Relaxed structures from a DFT study of these cases:
- N on O's site near the interface of amorphous SiO2 on amorphous InGaZnO4 (model 2)
- N on O's site with added H near the interface of amorphous SiO2 on amorphous InGaZnO4 (model 2)

They can include metastable forms and reference structures, such as a clean host or a free molecule. Learned potentials proposed many of the starting structures, and made any amorphous part.

A periodic cell (Ga20In20NO149Si35Zn20, charge +2, net moment 1 μB), relaxed in HSE06:
245
Lattice="11 0 0 0 11 0 0 0 26.7144" pbc="T T T"
In 8.367 5.692 0.038
In 0.016 9.031 0.05
O 6.985 1.405 0.139
O 3.552 9.054 0.115
Zn 9.038 1.142 0.198
O 7.253 3.89 0.528
Zn 10.751 3.503 0.573
O 6.743 6.86 0.738
Zn 5.889 0.083 0.881
O 6.822 9.421 0.916
O 9.763 10.545 0.987
Ga 2.575 10.511 1.079
Zn 2.71 7.569 1.203
O 9.81 7.847 1.33
Zn 2.391 2.561 1.69
O 3.999 6.27 1.728
O 4.261 0.005 1.786
O 9.569 2.404 1.782
O 1.498 9.162 1.807
O 1.039 4.08 1.987
O 1.664 0.849 2.133
O 9.086 5.324 2.058
In 8.531 9.21 2.244
Zn 10.759 6.524 2.291
Zn 10.598 0.717 2.397
In 7.925 3.425 2.568
In 5.773 6.657 2.592
O 3.5 3.318 3.023
O 1.51 6.816 2.986
In 2.877 5.253 3.172
O 6.64 2.016 3.379
O 7.494 7.64 3.46
Ga 4.581 10.254 3.46
O 6.791 5.072 3.648
Ga 1.653 8.583 3.62
O 8.947 10.768 3.551
In 0.069 3.565 3.719
Ga 8.528 5.986 3.784
O 3.545 8.756 3.76
O 6.364 10.171 3.818
Zn 4.846 2.39 4
Zn 1.937 0.786 4.194
O 0.196 1.621 4.234
Ga 7.393 0.65 4.38
O 9.185 4.025 4.369
O 4.475 6.25 4.446
O 10.083 6.715 4.421
O 3.868 0.625 4.477
O 0.949 9.983 4.622
Zn 10.129 0.099 5.117
O 1.549 4.599 5.071
Zn 6.913 8.674 5.142
Ga 5.786 5.148 5.326
Ga 3.733 7.711 5.461
O 8.626 1.287 5.646
O 4.624 3.64 5.618
O 1.787 7.77 5.605
In 0.327 6.239 6.007
O 5.031 8.994 6.017
Ga 2.807 3.581 6.078
O 6.156 0.955 6.247
O 6.702 6.757 6.169
O 2.396 1.791 6.328
O 8.293 9.503 6.26
In 9.048 3.179 6.364
O 7.112 4.234 6.401
In 4.305 0.07 6.48
Ga 1.127 9.479 6.476
O 0.003 10.968 6.896
O 9.636 5.22 7.027
O 3.963 6.668 7.056
Zn 6.137 2.701 7.205
Zn 7.814 0.312 7.259
Ga 7.847 5.8 7.256
O 2.708 9.937 7.287
Ga 0.896 1.464 7.403
O 10.829 2.944 7.503
Zn 5.552 7.716 7.517
O 10.958 8.474 7.683
Ga 9.11 8.822 7.71
O 2.76 4.073 7.852
O 7.999 2.21 8.116
O 1.072 6.15 8.178
Ga 2.931 5.87 8.291
O 8.61 7.198 8.432
O 4.428 0.678 8.591
Zn 10.947 4.553 8.567
Zn 3.274 2.462 8.822
O 6.886 5.481 8.938
O 8.309 10.034 8.911
O 5.4 3.11 8.954
O 1.621 1.345 9.116
O 5.414 8.726 9.085
In 3.602 9.803 9.166
Ga 0.735 7.853 9.29
O 2.556 7.973 9.651
Ga 8.501 2.633 9.791
O 3.976 5.771 9.848
Ga 5.483 4.684 9.866
Ga 8.365 6.029 9.879
O 9.891 1.519 10.223
O 9.253 4.389 10.152
Zn 9.654 10.626 10.184
In 5.256 1.471 10.383
In 6.923 9.049 10.4
Ga 0.643 1.967 10.502
O 0.002 6.498 10.502
O 0.059 9.253 10.553
O 3.694 2.832 10.788
O 0.927 3.771 10.843
O 3.382 10.666 11.05
O 7.265 2.177 11.125
Ga 3.666 7.17 11.126
O 8.03 7.238 11.191
O 5.949 10.739 11.332
Ga 2.627 4.009 11.621
O 6.003 4.891 11.635
O 8.491 9.885 11.694
N 10.799 6.477 11.818
O 5.34 7.934 11.848
In 1.541 10.128 11.779
Zn 10.387 4.499 11.917
O 0.831 1.089 12.104
O 2.85 5.789 12.254
O 2.777 8.373 12.324
In 9.625 8.295 12.35
In 7.405 0.496 12.607
Zn 6.868 3.491 12.626
In 4.384 9.77 12.723
In 6.716 6.497 12.773
Zn 1.498 7.175 13.166
O 2.542 3.483 13.386
O 8.094 4.764 13.508
O 0.346 8.896 13.508
O 6.095 2.028 13.563
O 10.342 3.541 13.643
O 2.362 10.549 13.806
O 8.926 0.795 13.862
In 0.958 2.118 13.867
O 8.291 7.525 13.852
O 5.629 10.632 14.127
In 3.392 5.112 14.281
O 5.241 6.213 14.348
Si 9.138 4.132 14.608
Si 1.131 9.889 14.588
Si 5.554 1.12 14.802
O 0.099 0.082 14.982
O 2.093 6.597 15.038
Si 9.461 0.036 15.147
O 4.073 1.567 15.25
O 8.908 9.537 15.259
Si 8.18 8.12 15.368
O 8.301 3.057 15.458
O 4.025 8.224 15.584
O 1.59 2.533 15.705
O 9.8 5.12 15.723
Si 5.286 7.215 15.662
O 6.592 8.127 15.678
O 1.508 9.032 15.885
O 6.543 1.239 16.08
Si 2.526 7.804 16.082
Si 3.099 2.463 16.163
O 3.822 4.028 16.159
O 9.119 0.789 16.515
Si 7.953 1.899 16.532
O 8.863 7.318 16.562
O 5.109 6.212 16.908
Si 9.366 5.884 17.105
Si 4.637 4.761 17.435
O 2.592 7.47 17.634
O 3.116 1.986 17.676
O 5.9 3.89 17.832
O 8.181 5.108 17.869
O 7.976 2.469 18.028
O 10.536 6.157 18.169
O 0.732 0.796 18.418
Si 7.372 3.873 18.522
O 3.645 4.87 18.665
Si 1.994 1.779 18.817
Si 2.582 7.916 19.202
O 1.389 3.197 19.281
O 9.866 9.782 19.253
O 2.988 9.456 19.423
Si 10.853 0.051 19.577
Si 10.851 6.551 19.724
O 1.124 7.532 19.741
O 2.893 1.075 19.961
O 3.64 7.057 20.041
O 7.348 3.917 20.117
Si 3.79 5.468 20.179
O 9.931 1.136 20.365
O 9.691 7.435 20.431
O 0.123 5.159 20.515
Si 2.567 10.594 20.512
Si 9.294 8.997 20.6
O 0.971 10.498 20.619
Si 1.251 4.002 20.678
O 5.243 5.253 20.761
O 2.645 4.748 21.041
O 7.708 9.054 20.957
Si 6.49 4.467 21.38
Si 9.401 0.588 21.804
O 0.981 2.879 21.801
O 9.831 9.979 21.83
O 7.784 0.534 21.909
O 3.214 10.457 21.953
O 5.897 3.247 22.248
O 7.359 5.49 22.233
Si 7.26 10.006 22.222
O 5.671 9.868 22.302
O 10.048 1.509 22.955
Si 4.421 10.598 22.993
Si 0.463 2.264 23.191
O 4.877 1.098 23.355
O 9.627 4.982 23.399
O 8.84 7.393 23.371
Si 8.271 5.877 23.503
Si 5.322 2.617 23.597
O 7.856 9.713 23.711
O 1.397 1.221 24.025
O 3.975 3.357 24.17
O 0.47 3.473 24.246
O 0.953 5.997 24.285
Si 8.887 8.653 24.382
O 3.929 9.899 24.352
Si 10.784 4.895 24.492
O 6.466 2.785 24.745
O 3.233 7.341 24.791
O 10.316 9.168 24.848
O 7.54 5.615 24.888
Si 4.029 8.645 25.346
Si 2.078 6.367 25.383
O 5.604 8.293 25.46
Si 1.228 1.266 25.645
Si 3.485 3.52 25.694
O 8.189 8.151 25.792
O 2.789 4.958 25.906
O 10.231 4.913 26.04
O 10.811 1.819 26.196
O 2.398 2.367 26.245
O 1.556 10.81 26.257
Si 6.37 2.861 26.359
Si 6.768 8.203 26.541
O 1.337 7.135 26.597
O 4.772 3.158 26.661

A periodic cell (Ga20In20NO149Si35Zn20, charge +1), relaxed in HSE06:
245
Lattice="11 0 0 0 11 0 0 0 26.7144" pbc="T T T"
In 8.351 5.67 0.045
O 6.971 1.384 0.13
In 0.019 9.024 0.078
O 3.549 9.06 0.116
Zn 9.027 1.128 0.208
O 7.243 3.872 0.525
Zn 10.725 3.493 0.611
O 6.735 6.852 0.739
Zn 5.89 0.072 0.911
O 6.835 9.415 0.925
O 9.765 10.538 0.995
Ga 2.568 10.52 1.097
Zn 2.717 7.57 1.223
O 9.815 7.845 1.361
Zn 2.358 2.574 1.721
O 4.012 6.269 1.735
O 4.256 0.005 1.799
O 9.526 2.38 1.763
O 1.498 9.166 1.815
O 1.001 4.074 2.022
O 1.656 0.853 2.148
O 9.069 5.318 2.064
Zn 10.759 6.508 2.314
In 8.538 9.216 2.271
Zn 10.58 0.734 2.423
In 7.925 3.422 2.589
In 5.783 6.652 2.609
O 3.504 3.334 3.014
O 1.526 6.82 2.964
In 2.895 5.269 3.207
O 6.63 2.02 3.391
O 7.504 7.636 3.477
Ga 4.584 10.26 3.477
Ga 1.653 8.58 3.633
O 8.949 10.79 3.556
O 6.796 5.071 3.671
In 0.104 3.602 3.813
Ga 8.536 5.974 3.811
O 3.549 8.76 3.751
O 6.373 10.18 3.806
Zn 4.836 2.405 4.018
Zn 1.934 0.797 4.224
O 0.189 1.632 4.24
Ga 7.385 0.662 4.411
O 9.183 4.032 4.385
O 4.493 6.264 4.445
O 10.11 6.685 4.426
O 3.872 0.629 4.492
O 0.944 9.992 4.624
Zn 10.118 0.103 5.141
O 1.567 4.63 5.099
Zn 6.916 8.68 5.147
Ga 5.788 5.158 5.359
Ga 3.738 7.721 5.458
O 4.614 3.656 5.616
O 1.801 7.774 5.576
O 8.634 1.316 5.655
O 5.04 9.009 6
Ga 2.808 3.602 6.122
In 0.299 6.296 6.094
O 6.17 0.961 6.25
O 6.698 6.749 6.209
O 8.318 9.538 6.203
O 2.388 1.802 6.314
In 9.039 3.211 6.395
O 7.095 4.24 6.437
In 4.312 0.079 6.501
Ga 1.127 9.473 6.472
O 0.007 10.955 6.919
O 3.97 6.673 7.035
O 9.615 5.254 7.084
Zn 6.154 2.696 7.245
Zn 7.838 0.343 7.281
Ga 7.823 5.801 7.348
O 2.711 9.919 7.282
Ga 0.9 1.467 7.409
O 10.859 2.967 7.452
Zn 5.546 7.739 7.511
O 10.944 8.37 7.567
Ga 9.116 8.845 7.659
O 2.803 4.094 7.886
O 8.024 2.226 8.132
O 1.081 6.103 8.189
Ga 2.965 5.914 8.328
O 8.502 7.302 8.435
O 4.431 0.656 8.589
Zn 10.962 4.512 8.626
Zn 3.3 2.479 8.855
O 8.333 10.071 8.867
O 5.412 3.106 8.988
O 1.637 1.381 9.106
O 7.131 5.361 9.073
O 5.415 8.733 9.081
In 3.576 9.767 9.173
Ga 0.713 7.808 9.274
O 2.578 7.84 9.572
Ga 8.556 2.652 9.806
O 4.129 5.79 9.796
Ga 5.618 4.689 9.885
Ga 8.674 6.122 9.919
O 9.396 4.34 10.145
Zn 9.731 10.589 10.129
O 9.926 1.497 10.208
O 0.255 9.385 10.303
In 5.284 1.426 10.386
O 10.611 6.679 10.389
In 6.97 9.005 10.361
Ga 0.665 1.976 10.515
O 3.687 2.703 10.828
O 0.997 3.78 10.847
O 3.408 10.632 11.045
O 7.306 2.167 11.119
Ga 3.716 7.136 11.096
O 7.936 7.213 11.211
O 6.002 10.695 11.315
Ga 2.7 3.95 11.636
O 5.92 4.817 11.709
O 8.576 9.838 11.652
In 1.536 10.122 11.767
Zn 10.491 4.595 11.92
N 10.74 6.556 11.878
O 5.327 7.919 11.857
O 0.86 1.102 12.116
O 2.958 5.733 12.197
O 2.755 8.33 12.258
In 7.474 0.466 12.543
In 9.513 8.187 12.471
Zn 6.879 3.448 12.644
In 4.373 9.722 12.72
In 6.659 6.452 12.768
Zn 1.402 7.089 12.887
O 2.543 3.488 13.414
O 0.304 8.992 13.407
O 6.125 1.944 13.528
O 8.048 4.747 13.546
O 10.342 3.572 13.637
O 2.384 10.511 13.804
O 8.917 0.761 13.879
In 0.94 2.14 13.869
O 8.138 7.516 13.936
O 5.591 10.57 14.145
In 3.378 5.158 14.254
O 5.232 6.244 14.396
Si 1.11 9.882 14.54
Si 9.131 4.135 14.607
Si 5.559 1.068 14.776
O 2.033 6.597 14.944
O 0.105 0.087 14.989
Si 9.47 0.006 15.157
O 4.096 1.578 15.231
O 8.916 9.501 15.283
Si 8.098 8.132 15.441
O 8.341 3.033 15.475
O 3.956 8.219 15.592
O 1.588 2.508 15.712
O 9.775 5.139 15.723
Si 5.24 7.247 15.705
O 6.523 8.192 15.807
O 1.419 8.997 15.84
Si 2.441 7.772 16.015
O 6.552 1.207 16.056
Si 3.107 2.463 16.136
O 3.805 4.038 16.144
O 9.118 0.753 16.529
Si 7.955 1.866 16.523
O 8.784 7.304 16.618
O 5.062 6.232 16.947
Si 9.344 5.878 17.114
Si 4.626 4.753 17.416
O 2.49 7.425 17.577
O 3.131 1.985 17.657
O 5.909 3.888 17.77
O 8.204 5.066 17.905
O 7.947 2.426 18.028
O 10.527 6.165 18.165
O 0.742 0.791 18.412
Si 7.354 3.838 18.508
O 3.668 4.805 18.68
Si 2.015 1.768 18.798
Si 2.554 7.889 19.135
O 1.409 3.178 19.288
O 9.875 9.776 19.257
O 2.96 9.433 19.356
Si 10.865 0.046 19.57
Si 10.845 6.536 19.721
O 1.127 7.505 19.755
O 2.915 1.045 19.933
O 3.648 7.049 19.951
O 7.282 3.88 20.104
Si 3.791 5.467 20.164
O 9.945 1.129 20.366
O 9.696 7.428 20.441
O 0.108 5.134 20.501
Si 2.579 10.562 20.471
Si 9.309 8.992 20.606
O 0.984 10.489 20.611
Si 1.255 3.996 20.674
O 5.228 5.284 20.8
O 2.632 4.776 21.035
O 7.724 9.052 20.97
Si 6.467 4.456 21.382
Si 9.42 0.583 21.807
O 1.001 2.878 21.809
O 9.85 9.975 21.834
O 7.803 0.529 21.921
O 3.247 10.398 21.902
O 7.379 5.452 22.225
Si 7.283 10.001 22.239
O 5.862 3.245 22.252
O 5.697 9.86 22.326
O 10.065 1.51 22.953
Si 4.418 10.575 22.977
Si 0.48 2.265 23.198
O 4.84 1.089 23.328
O 9.639 4.974 23.409
O 8.828 7.378 23.373
Si 8.274 5.855 23.503
Si 5.293 2.602 23.598
O 7.886 9.709 23.724
O 1.404 1.217 24.036
O 3.952 3.342 24.181
O 0.484 3.473 24.252
O 0.956 5.995 24.303
O 3.913 9.881 24.334
Si 8.897 8.629 24.395
Si 10.79 4.889 24.511
O 6.444 2.759 24.741
O 3.243 7.331 24.803
O 7.536 5.592 24.884
O 10.331 9.126 24.863
Si 2.083 6.365 25.4
Si 4.028 8.645 25.353
O 5.609 8.309 25.468
Si 1.221 1.266 25.659
Si 3.475 3.511 25.71
O 8.189 8.128 25.798
O 2.791 4.955 25.919
O 10.226 4.902 26.052
O 10.8 1.818 26.195
O 2.384 2.369 26.261
O 1.554 10.811 26.268
Si 6.361 2.841 26.359
O 1.344 7.136 26.61
Si 6.77 8.2 26.552
O 4.765 3.145 26.664

A periodic cell (Ga20In20NO149Si35Zn20, net moment 1 μB), relaxed in HSE06:
245
Lattice="11 0 0 0 11 0 0 0 26.7144" pbc="T T T"
O 6.963 1.419 0.139
In 8.356 5.709 0.052
In 0.006 9.059 0.069
O 3.536 9.083 0.127
Zn 9.019 1.165 0.222
O 7.234 3.911 0.526
Zn 10.722 3.524 0.607
O 6.729 6.885 0.726
Zn 5.888 0.115 0.947
O 6.828 9.455 0.907
O 9.757 10.569 0.991
Ga 2.552 10.545 1.115
Zn 2.69 7.594 1.23
O 9.784 7.872 1.323
Zn 2.354 2.571 1.733
O 3.995 6.284 1.692
O 4.24 0.049 1.803
O 9.519 2.417 1.764
O 1.471 9.191 1.815
O 1.006 4.082 2.008
O 9.073 5.342 2.05
O 1.643 0.867 2.168
Zn 10.741 6.568 2.314
In 8.524 9.25 2.264
Zn 10.567 0.751 2.443
In 7.908 3.449 2.593
In 5.757 6.676 2.585
O 3.545 3.363 2.948
O 1.522 6.849 2.942
In 2.881 5.277 3.172
O 6.618 2.04 3.386
O 7.491 7.666 3.433
Ga 4.57 10.302 3.485
O 8.931 10.828 3.548
O 6.779 5.094 3.632
Ga 1.655 8.614 3.643
O 3.554 8.79 3.715
In 0.073 3.617 3.784
Ga 8.513 6.003 3.795
O 6.366 10.225 3.78
Zn 4.819 2.424 4.014
O 0.148 1.656 4.226
Zn 1.905 0.839 4.302
Ga 7.369 0.7 4.437
O 9.167 4.082 4.38
O 4.472 6.287 4.394
O 10.096 6.747 4.362
O 3.861 0.653 4.523
O 0.916 10.024 4.63
O 1.563 4.64 5.04
Zn 6.93 8.716 5.106
Zn 10.079 0.116 5.159
Ga 5.758 5.177 5.327
Ga 3.75 7.742 5.438
O 1.823 7.819 5.522
O 4.578 3.686 5.571
O 8.631 1.381 5.657
In 0.316 6.332 5.989
O 5.052 9.036 5.966
Ga 2.784 3.625 6.112
O 6.705 6.769 6.085
O 8.33 9.598 6.144
O 6.175 0.985 6.251
O 2.292 1.845 6.266
In 9.029 3.273 6.423
O 7.06 4.258 6.408
In 4.337 0.061 6.524
Ga 1.09 9.512 6.482
O 10.994 0.016 6.925
O 9.579 5.342 7.008
O 4.064 6.671 6.984
Zn 7.86 0.393 7.302
Zn 6.17 2.721 7.271
Ga 7.791 5.857 7.291
O 2.704 9.898 7.262
Ga 0.845 1.549 7.432
O 10.837 3.081 7.521
Zn 5.623 7.767 7.468
O 10.885 8.398 7.524
Ga 9.047 8.855 7.633
O 2.869 4.082 7.879
O 1.23 6.153 7.907
O 8.027 2.254 8.154
Ga 3.045 5.92 8.273
O 8.243 7.398 8.38
O 4.399 0.623 8.598
Zn 10.964 4.725 8.58
O 8.299 10.104 8.839
Zn 3.29 2.466 8.879
O 5.411 3.079 9.01
O 7.13 5.31 8.995
O 5.388 8.737 9.037
O 1.616 1.389 9.1
Ga 0.611 7.653 9.192
In 3.533 9.7 9.162
O 2.489 7.781 9.598
O 4.16 5.796 9.775
O 10.495 6.295 9.788
Ga 8.533 2.571 9.874
Ga 5.639 4.677 9.885
Ga 8.646 6.027 9.875
O 9.928 1.407 10.174
Zn 9.67 10.515 10.165
In 6.931 8.928 10.347
In 5.288 1.383 10.387
O 0.047 9.1 10.444
Ga 0.643 1.928 10.542
O 9.114 4.219 10.473
O 3.673 2.632 10.843
O 0.973 3.714 10.921
O 3.289 10.503 11.031
O 7.267 2.006 11.149
Ga 3.66 7.07 11.128
O 7.963 7.154 11.172
O 5.905 10.612 11.323
O 8.505 9.76 11.645
Ga 2.679 3.865 11.677
O 5.978 4.768 11.699
O 5.303 7.861 11.835
In 1.449 9.987 11.773
Zn 10.431 4.571 11.919
O 0.848 1.011 12.121
O 3.017 5.632 12.22
In 9.601 8.101 12.331
O 2.716 8.223 12.349
In 7.388 0.327 12.605
Zn 6.962 3.386 12.618
N 10.775 6.366 12.55
In 4.324 9.67 12.715
In 6.705 6.415 12.754
Zn 1.445 7.016 13.192
O 0.283 9.07 13.413
O 2.588 3.401 13.458
O 6.145 1.935 13.581
O 8.047 4.69 13.625
O 10.305 3.406 13.67
O 2.422 10.492 13.826
O 8.869 0.603 13.922
In 0.945 2.077 13.882
O 8.149 7.551 13.875
O 5.605 10.543 14.111
In 3.468 5.078 14.25
O 5.273 6.233 14.389
Si 9.144 4.029 14.641
Si 1.135 9.885 14.554
Si 5.571 1.027 14.793
O 0.132 0.081 15.051
O 2.165 6.515 15.069
Si 9.492 10.922 15.204
O 4.106 1.508 15.269
Si 8.147 8.063 15.41
O 9.029 9.398 15.414
O 8.314 2.964 15.532
O 4.023 8.233 15.619
O 1.611 2.468 15.734
Si 5.292 7.233 15.697
O 9.851 4.989 15.77
O 6.576 8.171 15.805
O 1.454 8.94 15.817
O 6.546 1.111 16.093
Si 3.129 2.425 16.147
Si 2.523 7.768 16.059
O 3.865 3.987 16.153
O 9.123 0.688 16.568
Si 7.945 1.782 16.557
O 8.763 7.141 16.559
O 5.102 6.207 16.933
Si 9.389 5.774 17.113
Si 4.658 4.737 17.42
O 2.564 7.475 17.63
O 3.154 1.979 17.683
O 5.929 3.885 17.838
O 8.291 4.956 17.96
O 7.907 2.329 18.073
O 10.555 6.165 18.163
O 0.752 0.789 18.413
Si 7.383 3.768 18.545
O 3.663 4.834 18.659
Si 2.017 1.776 18.8
Si 2.58 7.91 19.187
O 1.398 3.187 19.278
O 9.874 9.781 19.253
O 2.994 9.449 19.427
Si 10.865 0.05 19.564
Si 10.859 6.55 19.714
O 1.132 7.533 19.763
O 2.898 1.072 19.964
O 3.647 7.046 20.017
O 7.325 3.828 20.147
Si 3.805 5.458 20.155
O 9.945 1.137 20.355
O 9.698 7.435 20.432
O 0.136 5.157 20.51
Si 2.571 10.59 20.506
Si 9.302 8.997 20.598
O 0.975 10.494 20.616
Si 1.264 4 20.669
O 5.259 5.261 20.751
O 2.661 4.744 21.03
O 7.714 9.059 20.959
Si 6.483 4.447 21.381
Si 9.412 0.594 21.793
O 0.995 2.882 21.8
O 9.836 9.984 21.827
O 7.793 0.544 21.895
O 3.219 10.45 21.948
O 7.368 5.466 22.228
Si 7.268 10.019 22.22
O 5.853 3.26 22.264
O 5.679 9.887 22.31
O 10.052 1.522 22.941
Si 4.415 10.603 22.997
Si 0.467 2.277 23.191
O 4.856 1.107 23.36
O 9.637 5.004 23.395
O 8.817 7.405 23.359
Si 8.27 5.88 23.5
Si 5.292 2.627 23.615
O 7.869 9.734 23.706
O 1.388 1.231 24.035
O 3.945 3.364 24.184
O 0.472 3.493 24.235
O 0.954 6.014 24.29
Si 8.886 8.66 24.381
O 3.913 9.906 24.35
Si 10.785 4.911 24.499
O 6.445 2.797 24.75
O 3.233 7.357 24.803
O 10.319 9.159 24.847
O 7.545 5.62 24.886
Si 2.072 6.39 25.396
Si 4.017 8.667 25.367
O 5.596 8.327 25.464
Si 1.21 1.288 25.66
Si 3.463 3.534 25.714
O 8.175 8.164 25.78
O 2.775 4.977 25.913
O 10.223 4.924 26.038
O 10.79 1.846 26.188
O 2.376 2.387 26.252
O 1.543 10.835 26.273
Si 6.354 2.876 26.369
Si 6.762 8.234 26.544
O 1.326 7.166 26.596
O 4.756 3.173 26.662

A periodic cell (Ga20In20NO149Si35Zn20, net moment 1 μB), relaxed in HSE06:
245
Lattice="11 0 0 0 11 0 0 0 26.7144" pbc="T T T"
O 6.949 1.402 0.13
In 8.344 5.688 0.056
In 10.998 9.04 0.079
O 3.531 9.067 0.125
Zn 9.009 1.144 0.207
O 7.223 3.895 0.532
Zn 10.705 3.508 0.623
O 6.725 6.87 0.737
Zn 5.876 0.098 0.942
O 6.818 9.438 0.912
O 9.748 10.553 0.985
Ga 2.545 10.537 1.106
Zn 2.684 7.579 1.229
O 9.782 7.859 1.349
O 9.492 2.392 1.747
Zn 2.333 2.583 1.735
O 3.985 6.272 1.714
O 4.231 0.027 1.802
O 1.466 9.183 1.809
O 0.977 4.079 2.032
O 9.054 5.329 2.06
O 1.635 0.866 2.154
Zn 10.726 6.538 2.335
In 8.514 9.237 2.271
Zn 10.557 0.755 2.43
In 7.901 3.429 2.596
In 5.749 6.662 2.597
O 1.508 6.842 2.939
O 3.51 3.358 2.979
In 2.869 5.28 3.207
O 6.602 2.028 3.391
O 7.476 7.647 3.455
Ga 4.557 10.278 3.483
O 8.927 10.822 3.537
O 6.764 5.079 3.648
Ga 1.637 8.598 3.636
O 3.532 8.773 3.73
In 0.091 3.635 3.843
Ga 8.502 5.987 3.806
O 6.354 10.202 3.775
Zn 4.803 2.415 4.025
O 0.154 1.656 4.223
Zn 1.91 0.834 4.266
Ga 7.358 0.674 4.422
O 9.155 4.058 4.379
O 4.452 6.279 4.424
O 10.085 6.699 4.407
O 3.857 0.638 4.511
O 0.919 10.018 4.614
Zn 10.086 0.117 5.141
O 1.551 4.667 5.088
Zn 6.884 8.691 5.12
Ga 5.744 5.159 5.334
Ga 3.715 7.732 5.459
O 1.786 7.796 5.543
O 8.617 1.349 5.644
O 4.568 3.678 5.593
O 5.028 9.023 5.975
Ga 2.775 3.644 6.141
In 0.251 6.362 6.113
O 6.639 6.732 6.145
O 8.305 9.573 6.112
O 6.163 0.973 6.254
O 2.342 1.84 6.269
In 9.013 3.249 6.393
O 7.05 4.233 6.412
In 4.311 0.073 6.525
Ga 1.093 9.501 6.462
O 10.997 10.993 6.913
O 3.948 6.702 7.037
O 9.552 5.317 7.087
Zn 7.852 0.386 7.283
Zn 6.156 2.699 7.275
Ga 7.742 5.802 7.328
O 2.693 9.901 7.268
Ga 0.881 1.513 7.403
O 10.858 3.03 7.388
O 10.871 8.344 7.444
Zn 5.547 7.752 7.499
Ga 9.048 8.842 7.584
O 2.815 4.136 7.898
O 8.041 2.272 8.131
O 1.053 6.108 8.167
O 8.223 7.396 8.349
Ga 2.954 5.971 8.367
O 4.404 0.634 8.597
Zn 10.925 4.543 8.612
O 8.36 10.119 8.791
Zn 3.319 2.526 8.882
O 5.405 3.087 9.011
O 1.643 1.465 9.079
O 7.179 5.274 9.07
O 5.406 8.761 9.056
Ga 0.643 7.826 9.23
In 3.53 9.724 9.177
O 2.55 7.757 9.558
Ga 8.594 2.694 9.809
O 4.162 5.784 9.806
Ga 8.692 6.198 9.838
Ga 5.644 4.675 9.915
Zn 9.81 10.582 10.028
O 9.471 4.38 10.126
O 0.471 9.575 10.053
O 9.952 1.511 10.185
O 10.315 7.07 10.232
In 7.007 8.988 10.296
In 5.286 1.374 10.401
Ga 0.686 1.982 10.531
O 3.703 2.654 10.858
O 1.039 3.777 10.89
O 7.351 2.163 11.109
Ga 3.679 7.088 11.139
O 3.447 10.566 11.06
O 7.841 7.169 11.176
O 6.071 10.662 11.297
O 8.685 9.768 11.533
Ga 2.733 3.903 11.689
O 5.935 4.77 11.741
In 1.537 10.104 11.753
Zn 10.534 4.596 11.92
O 5.27 7.886 11.877
O 0.907 1.097 12.115
O 3.03 5.669 12.248
In 9.594 8.01 12.274
O 2.687 8.265 12.296
In 7.596 0.417 12.454
Zn 6.91 3.404 12.676
N 10.778 6.324 12.698
In 4.363 9.658 12.747
In 6.656 6.444 12.769
Zn 1.465 7.047 13.181
O 0.278 9.123 13.307
O 6.191 1.845 13.507
O 2.601 3.426 13.463
O 10.311 3.411 13.637
O 8.061 4.708 13.592
O 2.428 10.508 13.813
O 8.922 0.647 13.903
In 0.966 2.101 13.899
O 8.112 7.587 13.855
O 5.573 10.486 14.167
In 3.468 5.093 14.276
O 5.275 6.238 14.428
Si 1.122 9.881 14.494
Si 9.155 4.047 14.611
Si 5.602 0.988 14.758
O 0.149 0.081 15.034
O 2.171 6.517 15.076
O 4.157 1.552 15.234
Si 9.512 10.94 15.188
Si 8.143 8.085 15.392
O 9.014 9.43 15.393
O 8.31 2.986 15.494
O 4.018 8.247 15.629
O 1.643 2.467 15.743
Si 5.29 7.25 15.726
O 9.866 4.987 15.752
O 6.583 8.172 15.84
O 1.426 8.921 15.751
O 6.577 1.113 16.058
Si 3.167 2.422 16.142
Si 2.513 7.779 16.051
O 3.874 3.997 16.164
O 9.154 0.726 16.544
Si 7.961 1.804 16.529
O 8.801 7.159 16.517
O 5.083 6.23 16.966
Si 9.403 5.79 17.088
Si 4.657 4.749 17.432
O 2.534 7.508 17.626
O 3.184 1.956 17.675
O 5.935 3.903 17.836
O 8.292 4.984 17.935
O 7.922 2.356 18.043
O 10.563 6.172 18.148
O 0.771 0.782 18.413
Si 7.395 3.791 18.529
O 3.659 4.823 18.669
Si 2.041 1.768 18.791
Si 2.576 7.913 19.189
O 1.421 3.178 19.271
O 9.892 9.775 19.251
O 2.992 9.448 19.438
Si 10.877 0.051 19.563
Si 10.86 6.542 19.705
O 1.135 7.521 19.776
O 2.917 1.069 19.964
O 3.653 7.045 20.001
O 7.334 3.845 20.132
Si 3.802 5.458 20.159
O 9.944 1.132 20.347
O 9.698 7.427 20.423
O 0.128 5.141 20.489
Si 2.578 10.594 20.515
Si 9.31 8.991 20.592
O 0.982 10.509 20.629
Si 1.266 3.993 20.659
O 5.253 5.255 20.758
O 2.652 4.753 21.034
O 7.721 9.054 20.953
Si 6.485 4.444 21.375
Si 9.415 0.588 21.787
O 0.995 2.877 21.793
O 9.841 9.978 21.823
O 7.797 0.535 21.894
O 3.224 10.451 21.957
O 7.364 5.462 22.23
Si 7.274 10.009 22.218
O 5.863 3.248 22.256
O 5.685 9.878 22.308
O 10.055 1.516 22.934
Si 4.426 10.596 23.001
Si 0.469 2.271 23.185
O 4.87 1.099 23.363
O 9.625 4.987 23.404
O 8.816 7.392 23.366
Si 8.263 5.869 23.504
Si 5.298 2.623 23.61
O 7.872 9.722 23.705
O 1.388 1.227 24.031
O 3.947 3.355 24.178
O 0.471 3.485 24.232
O 0.94 6.006 24.294
Si 8.883 8.646 24.387
O 3.926 9.899 24.355
Si 10.777 4.897 24.505
O 6.446 2.799 24.749
O 3.222 7.353 24.795
O 7.534 5.613 24.89
O 10.317 9.143 24.856
Si 2.064 6.382 25.392
Si 4.014 8.654 25.366
O 5.591 8.302 25.468
Si 1.206 1.282 25.656
Si 3.46 3.527 25.706
O 8.171 8.153 25.787
O 2.776 4.972 25.905
O 10.215 4.907 26.045
O 10.785 1.837 26.187
O 2.368 2.387 26.25
O 1.544 10.829 26.265
Si 6.346 2.863 26.368
Si 6.757 8.216 26.55
O 1.322 7.154 26.597
O 4.749 3.162 26.659
